Relaxed surfaces of ScIrNiSi3 (I4/mmm)

Miller indices refer to the conventional cell with roughly a = 3.9 Å, c = 24.2 Å. A slab's termination, or an adsorbate's site, needn't be the most stable one. Unless it was free, the lattice is the bulk crystal's, which may come from another functional.

A (114) slab (10 Ir, 10 Ni, 10 Sc and 30 Si atoms), relaxed in r2SCAN with the first 18 atoms held:
60
Lattice="5.6039 0 0 2.802 13.0557 0 0 0 26.5481" pbc="T T F"
Si 4.203 11.102 11.244
Si 7.005 11.102 11.244
Si 2.802 1.862 11.506
Si 5.604 3.978 12.511
Si 4.203 7.793 12.774
Si 7.005 7.793 12.774
Sc 2.802 4.929 12.963
Ir 2.802 11.606 13.034
Ni 1.401 2.318 13.274
Ni 4.203 2.318 13.274
Ir 5.604 6.087 13.514
Sc 5.604 12.764 13.585
Si 4.203 9.899 13.774
Si 7.005 9.899 13.774
Si 5.604 0.659 14.037
Si 2.802 2.775 15.042
Si 4.203 6.591 15.304
Si 7.005 6.591 15.304
Si 5.603 6.373 7.674
Si 3.966 10.201 7.843
Si 7.249 10.199 7.849
Ir 5.605 1.063 8.073
Sc 2.801 7.326 8.11
Ir 5.605 8.576 8.292
Ni 1.349 4.75 8.399
Ni 4.252 4.75 8.399
Si 4.38 12.492 8.408
Si 6.831 12.491 8.41
Sc 2.805 2.127 8.71
Si 5.602 3.116 9.047
Si 2.801 5.197 10.046
Si 4.157 9.054 10.106
Si 7.046 9.051 10.112
Sc 5.603 6.144 10.516
Ir 5.604 12.797 10.485
Sc 5.604 0.87 10.814
Ni 1.419 3.506 10.806
Ni 4.184 3.507 10.807
Ir 2.802 7.342 10.975
Ir 5.604 10.351 15.573
Ni 1.42 1.13 15.742
Ni 4.185 1.131 15.742
Sc 5.604 3.766 15.734
Sc 2.803 11.548 16.032
Ir 2.802 4.896 16.063
Si 4.249 8.639 16.442
Si 6.964 8.642 16.437
Si 5.605 12.495 16.503
Si 5.605 1.521 17.501
Sc 2.799 2.51 17.838
Si 1.575 5.201 18.139
Si 4.026 5.201 18.141
Ni 4.154 12.942 18.149
Ni 7.057 12.942 18.149
Ir 2.801 9.116 18.256
Sc 5.605 10.366 18.438
Ir 5.603 3.573 18.475
Si 4.44 7.492 18.705
Si 6.761 7.493 18.699
Si 2.803 11.319 18.874

A (101) slab (6 Ir, 6 Ni, 6 Sc and 18 Si atoms), relaxed in r2SCAN:
36
Lattice="3.9626 0 0 -1.9813 11.9571 0 0 0 26.237" pbc="T T F"
Si 0 11.763 8.056
Sc 0 3.717 8.319
Si 0 6.94 8.554
Ni 1.981 5.89 8.736
Ir 0 9.377 8.785
Ir 1.981 1.976 9.232
Si 1.981 10.437 9.273
Si 0 0.795 9.55
Si 1.981 4.19 10.189
Ni 0 5.429 10.35
Sc 1.981 7.734 10.613
Si 0 10.132 11.005
Si 1.981 0.546 11.22
Sc 0 2.824 11.788
Ni 1.981 5.171 12.204
Si 0 6.384 12.415
Si 1.981 9.865 12.7
Ir 0 8.658 12.843
Ir 1.981 1.33 13.394
Si 0 0.122 13.537
Si 1.981 3.604 13.822
Ni 0 4.816 14.033
Sc 1.981 7.164 14.449
Si 0 9.441 15.017
Si 0 11.813 15.232
Sc 0 2.253 15.624
Ni 1.981 4.558 15.887
Si 0 5.797 16.048
Si 1.981 9.193 16.687
Ir 0 8.011 17.005
Si 1.981 11.508 16.964
Ir 1.981 0.61 17.453
Ni 0 4.097 17.501
Si 1.981 3.047 17.683
Sc 1.981 6.271 17.918
Si 0 10.181 18.181

A (112) slab (8 Ir, 8 Ni, 8 Sc and 24 Si atoms), relaxed in r2SCAN with the first 16 atoms held:
48
Lattice="5.6039 0 0 0 12.1202 0 0 0 25.803" pbc="T T F"
Ni 1.401 4.765 11.268
Ni 4.203 4.765 11.268
Ir 2.802 1.03 11.821
Sc 0 2.277 12.117
Si 2.802 3.301 12.361
Si 1.401 9.367 12.362
Si 4.203 9.367 12.362
Si 0 5.58 12.902
Si 1.401 11.635 12.901
Si 4.203 11.635 12.901
Sc 2.802 6.605 13.146
Ir 0 7.852 13.442
Ni 1.401 4.117 13.994
Ni 4.203 4.117 13.994
Ir 0 0.382 14.547
Sc 2.802 1.629 14.843
Si 0 6.757 7.566
Sc 2.802 7.776 7.961
Ir 0 8.963 8.085
Ni 1.344 5.399 8.731
Ni 4.26 5.399 8.731
Ir 0 1.728 9.071
Si 1.43 10.089 9.495
Si 4.174 10.089 9.495
Sc 2.802 2.966 9.56
Si 0 3.895 9.69
Si 1.506 0.28 9.967
Si 4.098 0.28 9.967
Si 2.802 6.246 10.246
Sc 0 7.368 10.38
Ir 2.802 8.561 10.685
Si 1.531 8.692 15.039
Si 4.073 8.692 15.039
Si 0 2.66 15.062
Si 2.802 5.006 15.578
Si 1.557 11.036 15.573
Si 4.047 11.036 15.573
Sc 0 6.052 15.751
Ir 2.802 7.165 16.397
Ni 1.482 3.458 16.537
Ni 4.122 3.458 16.537
Sc 0 0.918 17.309
Ir 2.802 11.879 17.481
Si 2.802 2.039 17.646
Si 1.159 8.128 17.691
Si 4.445 8.128 17.691
Si 1.164 10.418 18.201
Si 4.44 10.418 18.201

A (116) slab (10 Ir, 10 Ni, 10 Sc and 30 Si atoms), relaxed in r2SCAN with the first 20 atoms held:
60
Lattice="5.6039 0 0 0 14.4813 0 0 0 25.8152" pbc="T T F"
Si 1.401 4.586 11.09
Si 4.203 4.586 11.09
Si 2.802 11.823 11.087
Ir 2.802 2.777 11.52
Ir 0 8.295 12.013
Si 1.401 6.485 12.444
Si 4.203 6.485 12.444
Si 0 13.73 12.447
Sc 2.802 9.339 12.757
Ni 1.401 11.963 12.908
Ni 4.203 11.963 12.908
Sc 2.802 0.106 13.058
Si 1.401 2.96 13.372
Si 4.203 2.96 13.372
Si 0 10.196 13.369
Ir 0 1.15 13.802
Ir 2.802 6.669 14.295
Si 1.401 4.859 14.725
Si 4.203 4.859 14.725
Si 2.802 12.104 14.728
Ir 0 11.744 7.316
Si 1.241 9.956 7.94
Si 4.363 9.956 7.94
Si 0 2.4 8.125
Sc 2.802 12.577 8.39
Ni 1.341 0.679 8.552
Ni 4.263 0.679 8.552
Sc 2.802 3.249 8.743
Si 0 13.392 8.832
Si 1.635 6.1 8.99
Si 3.969 6.1 8.99
Ir 0 4.448 9.157
Ir 2.802 9.963 9.646
Si 1.231 8.228 9.948
Si 4.373 8.228 9.948
Si 2.802 0.814 10.242
Sc 0 10.964 10.563
Ni 1.375 13.533 10.657
Ni 4.229 13.533 10.657
Sc 0 1.704 10.894
Sc 0 7.741 14.921
Ni 1.375 10.394 15.158
Ni 4.229 10.394 15.158
Sc 0 12.963 15.252
Si 2.802 8.631 15.573
Si 1.231 1.217 15.867
Si 4.373 1.217 15.867
Ir 2.802 13.963 16.169
Ir 0 4.997 16.658
Si 1.635 3.346 16.825
Si 3.969 3.346 16.825
Si 0 10.534 16.983
Sc 2.802 6.196 17.072
Ni 1.341 8.766 17.263
Ni 4.263 8.766 17.263
Sc 2.802 11.35 17.426
Si 0 7.045 17.69
Si 1.241 13.97 17.875
Si 4.363 13.97 17.875
Ir 0 12.182 18.499
